Relaxed structures: β-Ga2O3/β-Al1.25In0.25Ga0.5O3 on β-AlGaO3(001)

Each layer is strained to the substrate's lattice, and an alloy is one ordered cell. In a superlattice, the layers' middles were held while the interfaces relaxed.

A superlattice of the two layers (Al12Ga25In3O60), relaxed in r2SCAN:
100
Lattice="12.031 0 0 0 2.974 0 5.2443 0 28.373" pbc="T T T"
O 8.039 1.487 0.447
O 1.807 0 0.699
Ga 4.452 1.487 1.072
Al 10.73 0 1.189
O 5.469 0 1.367
O 11.652 1.487 1.43
In 7.535 0 1.792
Al 1.419 1.487 1.817
O 3.226 1.487 2.465
O 9.577 0 2.582
O 1.268 0 3.171
O 7.46 1.487 3.349
Al 3.092 0 3.771
Al 9.356 1.487 3.974
O 4.934 0 4.099
O 11.206 1.487 4.262
Ga 5.951 1.487 4.43
Al 12.104 0 4.529
O 2.755 1.487 4.881
O 9.081 0 5.101
O 6.64 1.487 6.09
O 12.492 0 6.272
Ga 3.113 1.487 6.669
Al 9.421 0 6.842
O 4.129 0 6.975
O 10.329 1.487 7.103
In 6.19 0 7.447
Al 12.13 1.487 7.422
O 1.894 1.487 8.074
O 8.24 0 8.211
O 11.973 0 8.798
O 6.131 1.487 8.994
Al 1.755 0 9.395
Al 8.027 1.487 9.612
O 3.603 0 9.72
O 9.871 1.487 9.9
Ga 4.616 1.487 10.051
Al 10.774 0 10.154
O 13.445 1.487 10.503
O 7.75 0 10.724
O 5.287 1.487 11.713
O 11.171 0 11.894
Ga 13.786 1.487 12.289
Al 8.092 0 12.454
O 2.753 0 12.597
O 8.997 1.487 12.737
Al 10.807 1.487 13.045
In 4.791 0 13.051
O 12.599 1.487 13.706
O 6.861 0 13.761
O 10.642 0 14.384
O 4.692 1.487 14.583
Ga 12.505 0 15.099
Ga 6.611 1.487 15.174
O 14.391 0 15.465
O 8.464 1.487 15.571
Ga 9.471 0 15.825
Ga 3.351 1.487 15.845
O 6.18 0 16.321
O 12.124 1.487 16.29
O 9.922 0 17.599
O 3.857 1.487 17.589
Ga 6.595 0 18.092
Ga 12.591 1.487 18.072
O 13.613 0 18.377
O 7.598 1.487 18.377
Ga 15.489 0 18.754
Ga 9.474 1.487 18.754
O 5.335 0 19.452
O 11.351 1.487 19.452
O 9.301 0 20.146
O 15.317 1.487 20.146
Ga 11.178 0 20.845
Ga 5.163 1.487 20.845
O 13.054 0 21.221
O 7.038 1.487 21.221
Ga 8.051 0 21.523
Ga 14.066 1.487 21.523
O 4.747 0 22.016
O 10.762 1.487 22.016
O 8.507 0 23.298
O 14.522 1.487 23.298
Ga 5.203 0 23.791
Ga 11.218 1.487 23.791
O 12.24 0 24.112
O 6.213 1.487 24.06
Ga 14.142 0 24.473
Ga 8.069 1.487 24.456
O 9.956 1.487 25.148
O 15.998 0 25.19
O 7.896 0 25.832
O 13.969 1.487 25.867
Ga 9.747 0 26.514
Ga 15.847 1.487 26.632
O 11.609 0 26.911
O 5.708 1.487 26.912
Ga 12.637 1.487 27.132
Ga 6.692 0 27.266
O 9.275 1.487 27.674
O 15.553 0 27.834
